Relaxed structures: In0.625Al0.3125Ga0.0625As/In0.4375Al0.5625As0.4375P0.5625 on InP(001)

Each layer is strained to the substrate's lattice, and an alloy is one quasirandom cell.

Bulk In0.4375Al0.5625As0.4375P0.5625, strained in its (001) plane (9 Al, 7 As, 7 In and 9 P atoms), relaxed in r2SCAN+rVV10:
32
Lattice="8.3226 0 0 0 8.3226 0 0 0 11.11" pbc="T T T"
Al 8.285 0.032 0.741
Al 4.192 8.296 0.715
In 8.284 4.121 0.817
Al 4.193 4.181 0.794
As 2.101 0.1 2.027
P 2.202 4.071 2.106
As 6.215 8.309 2.142
P 6.114 4.175 2.211
Al 2.191 2.116 3.454
Al 6.146 2.123 3.452
In 2.137 6.225 3.506
Al 6.195 6.199 3.506
As 0.001 2.108 4.637
P 4.177 2.091 4.849
P 8.21 6.218 4.758
P 4.288 6.232 4.954
Al 4.236 0.026 6.146
Al 4.197 4.137 6.205
In 8.289 4.166 6.244
In 8.237 8.32 6.178
P 2.198 4.173 7.519
As 2.193 8.306 7.49
P 6.108 0.098 7.614
P 6.122 4.065 7.635
In 2.139 2.108 9.007
Al 6.177 2.076 8.967
In 2.18 6.209 9.046
In 6.147 6.247 9.02
As 8.207 2 10.369
As 4.28 2.098 10.529
As 8.32 6.316 10.488
P 4.171 6.219 10.633

A superlattice of the two layers (23 Al, 34 As, 1 Ga, 24 In and 14 P atoms), relaxed in r2SCAN:
96
Lattice="8.3226 0 0 0 8.3226 0 0 0 34.574" pbc="T T T"
In 4.198 0.006 0.67
Al 4.193 4.172 0.662
Al 8.288 4.206 0.69
In 8.279 8.296 0.655
As 2.085 4.176 1.993
As 6.234 4.245 2.113
As 2.074 0.002 2.162
As 6.242 8.247 2.285
Al 6.236 6.209 3.645
In 2.077 2.131 3.659
In 6.246 2.126 3.7
In 2.087 6.205 3.67
As 4.278 6.232 5.13
As 8.207 6.23 5.118
As 0.011 2.086 5.26
As 4.15 2.085 5.255
In 4.198 4.198 6.772
In 8.287 4.203 6.768
In 4.198 8.28 6.786
In 8.287 8.275 6.781
As 2.079 4.275 8.289
As 2.08 8.214 8.343
As 6.245 4.153 8.399
As 6.244 8.322 8.453
In 2.078 2.112 9.78
Al 6.245 2.109 9.792
Al 2.079 6.212 9.765
Ga 6.245 6.206 9.778
As 0.005 6.145 11.143
As 4.158 6.138 11.131
As 4.273 2.182 11.249
As 8.212 2.175 11.259
In 4.2 8.282 12.65
Al 4.196 4.201 12.668
Al 8.291 4.199 12.668
In 8.284 8.283 12.681
As 2.081 4.174 13.988
As 6.245 4.297 14.105
As 2.096 0.004 14.165
As 6.225 8.202 14.285
In 6.226 2.128 15.627
In 2.106 2.133 15.658
In 2.094 6.205 15.67
Al 6.231 6.208 15.702
As 8.233 6.298 17.149
As 8.311 2.016 17.19
As 4.253 6.197 17.196
As 4.184 2.12 17.259
Al 4.196 8.309 18.522
Al 4.189 4.169 18.642
Al 8.289 8.318 18.575
In 8.297 4.159 18.685
As 2.111 0.067 19.865
P 2.211 4.096 19.978
As 6.211 8.309 19.976
P 6.111 4.173 20.064
Al 2.192 2.107 21.291
Al 6.149 2.12 21.306
In 2.146 6.229 21.395
Al 6.188 6.2 21.363
As 0.006 2.103 22.497
P 8.203 6.217 22.628
P 4.175 2.087 22.705
P 4.298 6.231 22.835
Al 4.238 0.027 24.019
Al 4.198 4.131 24.083
In 8.289 4.161 24.119
In 8.236 8.32 24.053
P 2.2 4.172 25.408
As 2.196 8.305 25.368
P 6.105 0.098 25.493
P 6.121 4.061 25.523
In 2.146 2.101 26.899
Al 6.172 2.068 26.856
In 2.186 6.215 26.94
In 6.141 6.252 26.915
As 8.205 1.983 28.251
As 4.284 2.086 28.437
As 8.32 6.328 28.382
P 4.17 6.229 28.55
Al 8.285 0.037 29.765
In 8.278 4.113 29.789
Al 4.196 4.175 29.808
Al 4.193 8.3 29.775
As 2.083 0.115 31.088
P 2.181 4.051 31.086
P 6.133 4.17 31.21
As 6.234 8.313 31.205
Al 2.152 2.154 32.511
Al 6.173 2.151 32.502
In 2.09 6.186 32.495
Al 6.225 6.17 32.539
P 4.176 2.187 33.848
As 8.309 2.206 33.796
P 4.256 6.147 33.888
P 8.222 6.126 33.855
